Relaxed surfaces of Ru4Te9Ir6Sb11 (P1)

Miller indices refer to the conventional cell with roughly a = 6.5 Å, b = 6.5 Å, c = 15.7 Å, alpha = 88.5°, beta = 90.0°, gamma = 90.1°. A slab's termination, or an adsorbate's site, needn't be the most stable one. Unless it was free, the lattice is the bulk crystal's, which may come from another functional.

A (001) slab with O2H added as an adsorbate (HIr6O2Ru4Sb11Te9), relaxed in RPBE with the first 14 atoms held:
33
Lattice="6.5991 0 0 -0.0142 6.6592 0 0 0 28.68" pbc="T T F"
Te 2.326 3.198 6.027
Te 0.894 6.534 6.044
Ru 3.213 0.888 6.94
Ru 0.019 4.209 6.921
Te 5.707 1.717 7.486
Te 4.122 5.041 7.456
Sb 2.384 1.811 9.212
Sb 0.829 5.089 9.225
Ir -0.002 0.913 9.983
Ir 3.273 4.242 9.956
Te 4.137 0.012 10.732
Sb 5.699 3.359 10.741
Sb 2.349 4.098 12.446
Sb 0.899 0.766 12.463
Ir 6.577 3.201 13.299
Ir 3.266 6.523 13.3
Sb 4.161 2.301 13.784
Sb 5.686 5.62 13.8
Sb 0.864 2.316 15.625
Sb 2.382 5.66 15.622
Ir 3.288 1.418 16.121
Ir 6.585 4.75 16.127
Sb 5.685 0.515 16.948
Sb 4.203 3.835 16.882
Te 2.435 1.369 18.725
Te 0.84 4.664 18.729
Ru 3.329 3.784 19.29
Ru 6.569 0.413 19.487
Te 5.629 2.845 20.13
Te 4.161 6.121 20.112
O 0.825 0.319 21.299
O 0.509 5.769 22.084
H 1.171 5.875 22.797
